Relaxed surfaces of NiCo3AlSi3 (R3)

Miller indices refer to the conventional cell with roughly a = 6.3 Å, c = 7.8 Å. A slab's termination, or an adsorbate's site, needn't be the most stable one. Unless it was free, the lattice is the bulk crystal's, which may come from another functional.

A (10-11) slab with O added as an adsorbate (Al4Co12Ni4OSi12), relaxed in RPBE with the first 16 atoms held:
33
Lattice="4.4461 4.5106 0 -4.576 4.5106 0 0 0 21.7285" pbc="T T F"
Ni -0.643 0.724 5.885
Ni -0.708 5.235 5.885
Si -2.938 6.093 5.854
Si 1.573 6.093 5.854
Si -0.732 3.016 6.553
Co -2.936 3.867 6.622
Co 1.575 3.867 6.622
Si -0.797 7.526 6.553
Co 0.569 1.624 7.922
Co 0.504 6.134 7.922
Si -1.685 5.235 8.07
Si 2.826 5.235 8.07
Al -3.91 3.854 8.881
Al 0.601 3.854 8.881
Co -1.68 2.896 8.958
Co 2.831 2.896 8.958
Ni -0.838 5.236 10.246
Si 1.444 1.624 10.305
Ni 3.67 5.242 10.261
Si 1.353 6.163 10.323
Co 1.477 3.993 11.135
Si -0.868 7.571 11.122
Si -0.81 3.092 11.155
Co -2.993 3.955 11.202
Co 0.479 1.652 12.374
Co 0.344 6.111 12.447
Si 2.762 5.214 12.704
Si -1.882 5.23 13.02
Co 2.751 2.953 13.167
Co -1.666 2.855 13.3
Al 0.528 3.859 13.414
Al 0.347 8.355 13.484
O -2.543 4.265 14.369

A (10-11) slab with O added as an adsorbate (Al4Co12Ni4OSi12), relaxed in RPBE with the first 16 atoms held:
33
Lattice="4.4461 4.5106 0 -4.576 4.5106 0 0 0 21.7285" pbc="T T F"
Ni -0.643 0.724 5.885
Ni -0.708 5.235 5.885
Si -2.938 6.093 5.854
Si 1.573 6.093 5.854
Si -0.732 3.016 6.553
Co -2.936 3.867 6.622
Co 1.575 3.867 6.622
Si -0.797 7.526 6.553
Co 0.569 1.624 7.922
Co 0.504 6.134 7.922
Si -1.685 5.235 8.07
Si 2.826 5.235 8.07
Al -3.91 3.854 8.881
Al 0.601 3.854 8.881
Co -1.68 2.896 8.958
Co 2.831 2.896 8.958
Si 1.416 1.632 10.264
Ni -0.847 5.241 10.282
Ni 3.657 5.217 10.283
Si 1.359 6.139 10.286
Si -0.852 3.07 11.136
Co -3.068 3.964 11.143
Co 1.512 3.982 11.176
Si -0.91 7.542 11.185
Co 0.494 1.693 12.334
Co 0.481 6.145 12.418
Si -1.752 5.229 12.676
Si 2.74 5.319 12.872
Co -1.806 3.012 13.226
Co 2.609 2.822 13.262
Al 0.39 3.885 13.411
Al 0.429 8.371 13.451
O 3.406 4.356 14.207

A (10-11) slab with CO added as an adsorbate (Al4CCo12Ni4OSi12), relaxed in RPBE with the first 16 atoms held:
34
Lattice="4.4461 4.5106 0 -4.576 4.5106 0 0 0 21.7285" pbc="T T F"
Ni -0.643 0.724 5.885
Ni -0.708 5.235 5.885
Si -2.938 6.093 5.854
Si 1.573 6.093 5.854
Si -0.732 3.016 6.553
Co -2.936 3.867 6.622
Co 1.575 3.867 6.622
Si -0.797 7.526 6.553
Co 0.569 1.624 7.922
Co 0.504 6.134 7.922
Si -1.685 5.235 8.07
Si 2.826 5.235 8.07
Al -3.91 3.854 8.881
Al 0.601 3.854 8.881
Co -1.68 2.896 8.958
Co 2.831 2.896 8.958
Si 1.427 1.635 10.293
Ni -0.843 5.245 10.273
Ni 3.669 5.238 10.276
Si 1.36 6.153 10.3
Co 1.475 3.984 11.146
Si -0.839 3.062 11.161
Co -3.006 3.957 11.173
Si -0.896 7.589 11.158
Co 0.487 1.669 12.385
Co 0.415 6.168 12.405
Si -1.789 5.28 12.743
Si 2.729 5.28 12.769
Co 2.707 2.988 13.235
Co -1.845 3.001 13.403
Al 0.432 3.885 13.403
Al 0.367 8.41 13.431
C -1.824 2.948 15.153
O -1.796 2.895 16.318
